Relaxed crystal structures

KMnCl3 (Pnma), relaxed in r2SCAN+U+rVV10:
{"group": "Pnma", "cell": {"a": 8.676, "b": 3.853, "c": 14.277}, "sites": [["K", "4c", 0.43, 0.25, 0.8242], ["Mn", "4c", 0.1669, 0.25, 0.0558], ["Cl", "4c", 0.2867, 0.25, 0.2093], ["Cl", "4c", 0.1699, 0.25, 0.4928], ["Cl", "4c", 0.0221, 0.25, 0.8983]]}

K2Mn5Cl12 (P-1), relaxed in r2SCAN+U+rVV10:
{"group": "P-1", "cell": {"a": 7.435, "b": 9.912, "c": 8.297, "alpha": 100.78, "beta": 116.14, "gamma": 101.24}, "sites": [["K", "2i", 0.2732, 0.1196, 0.4796], ["Mn", "1d", 0.5, 0, 0], ["Mn", "2i", 0.33, 0.3276, 0.01], ["Mn", "2i", 0.8444, 0.3359, 0.0159], ["Cl", "2i", 0.1805, 0.2998, 0.2184], ["Cl", "2i", 0.6666, 0.2685, 0.2072], ["Cl", "2i", 0.3402, 0.9235, 0.1944], ["Cl", "2i", 0.8187, 0.9297, 0.1973], ["Cl", "2i", 0.494, 0.6015, 0.1847], ["Cl", "2i", 0.9977, 0.6083, 0.1956]]}

Ag2MnCl4 (P-3m1), relaxed in r2SCAN+U+rVV10:
{"group": "P-3m1", "cell": {"a": 7.713, "c": 6.436}, "sites": [["Ag", "1a", 0, 0, 0], ["Ag", "3e", 0.5, 0, 0], ["Mn", "2d", "1/3", "2/3", 0.6066], ["Cl", "2d", "1/3", "2/3", 0.241], ["Cl", "6i", 0.1673, 0.8327, 0.7454]]}

Ag2MnCl4 (Fd-3m), relaxed in r2SCAN+U+rVV10:
{"group": "Fd-3m", "origin": 2, "cell": {"a": 10.951}, "sites": [["Mn", "8a", 0.125, 0.125, 0.125], ["Ag", "16d", 0.5, 0.5, 0.5], ["Cl", "32e", 0.2504, 0.2504, 0.2504]]}

K2Mn5Cl12 (P2/m), relaxed in r2SCAN+U+rVV10:
{"group": "P2/m", "cell": {"a": 6.561, "b": 11.433, "c": 7.966, "beta": 116.83}, "sites": [["K", "1a", 0, 0, 0], ["K", "1c", 0, 0, 0.5], ["Mn", "2i", 0, 0.3406, 0], ["Mn", "2j", 0.5, 0.1743, 0], ["Mn", "1e", 0.5, 0.5, 0], ["Cl", "2m", 0.4987, 0, 0.2091], ["Cl", "4o", 0.9269, 0.1944, 0.2066], ["Cl", "4o", 0.4364, 0.3371, 0.195], ["Cl", "2n", 0.9359, 0.5, 0.1933]]}

Mn5Ga2Cl12 (Pm), relaxed in r2SCAN+U+rVV10:
{"group": "Pm", "cell": {"a": 6.476, "b": 11.496, "c": 7.251, "beta": 119.32}, "sites": [["Ga", "1a", 0.021, 0, 0.037], ["Ga", "1a", 0.029, 0, 0.4421], ["Mn", "2c", -0.0429, 0.3406, -0.0604], ["Mn", "2c", 0.4843, 0.1741, -0.027], ["Mn", "1b", 0.4551, 0.5, -0.0646], ["Cl", "1a", 0.5245, 0, 0.2218], ["Cl", "1a", 0.5309, 0, 0.7662], ["Cl", "2c", 0.9134, 0.215, 0.2021], ["Cl", "2c", 0.0338, 0.1668, 0.7608], ["Cl", "2c", 0.4074, 0.3428, 0.1635], ["Cl", "2c", 0.5035, 0.3309, 0.725], ["Cl", "1b", 0.9038, 0.5, 0.1516], ["Cl", "1b", 0.0013, 0.5, 0.7157]]}

Na2Mn5Cl12 (C2/m), relaxed in r2SCAN+U+rVV10:
{"group": "C2/m", "cell": {"a": 13.029, "b": 11.183, "c": 6.365, "beta": 96.48}, "sites": [["Na", "4i", 0.2259, 0, 0.0744], ["Mn", "4g", 0, 0.3258, 0], ["Mn", "4h", 0, 0.1572, 0.5], ["Mn", "2d", 0, 0.5, 0.5], ["Cl", "4i", 0.114, 0, 0.6755], ["Cl", "8j", 0.1109, 0.1818, 0.208], ["Cl", "8j", 0.1097, 0.3391, 0.6935], ["Cl", "4i", 0.1076, 0.5, 0.186]]}

K2Mn5Cl12 (C2/m), relaxed in r2SCAN+U+rVV10:
{"group": "C2/m", "cell": {"a": 14.237, "b": 11.354, "c": 6.401, "beta": 96.79}, "sites": [["K", "4i", 0.2329, 0, 0.0868], ["Mn", "4g", 0, 0.3283, 0], ["Mn", "4h", 0, 0.1573, 0.5], ["Mn", "2d", 0, 0.5, 0.5], ["Cl", "4i", 0.106, 0, 0.6639], ["Cl", "8j", 0.1005, 0.1875, 0.2113], ["Cl", "8j", 0.1004, 0.3388, 0.6939], ["Cl", "4i", 0.0974, 0.5, 0.1913]]}

K2Mn5Cl12 (C2/m), relaxed in r2SCAN+U+rVV10:
{"group": "C2/m", "cell": {"a": 40.155, "b": 3.767, "c": 7.095, "beta": 121.86}, "sites": [["K", "4i", 0.2061, 0, 0.6418], ["Mn", "2a", 0, 0, 0], ["Mn", "4i", 0.5747, 0, 0.4901], ["Mn", "4i", 0.1547, 0, -0.0026], ["Cl", "4i", 0.3508, 0, 0.2822], ["Cl", "4i", 0.9209, 0, 0.2569], ["Cl", "4i", 0.5009, 0, 0.2478], ["Cl", "4i", 0.0738, 0, 0.2412], ["Cl", "4i", 0.6536, 0, 0.2262], ["Cl", "4i", 0.2251, 0, 0.1589]]}

K2Mn5Cl12 (C2/m), relaxed in r2SCAN+U+rVV10:
{"group": "C2/m", "cell": {"a": 36.783, "b": 3.722, "c": 7.046, "beta": 103.23}, "sites": [["K", "4i", 0.6292, 0, 0.3916], ["Mn", "2a", 0, 0, 0], ["Mn", "4i", 0.5764, 0, 0.8228], ["Mn", "4i", 0.706, 0, 0.8915], ["Cl", "4i", 0.5046, 0, 0.7602], ["Cl", "4i", 0.0706, 0, 0.0833], ["Cl", "4i", 0.0771, 0, 0.5891], ["Cl", "4i", 0.6432, 0, 0.9751], ["Cl", "4i", 0.1884, 0, 0.6403], ["Cl", "4i", 0.2267, 0, 0.1447]]}
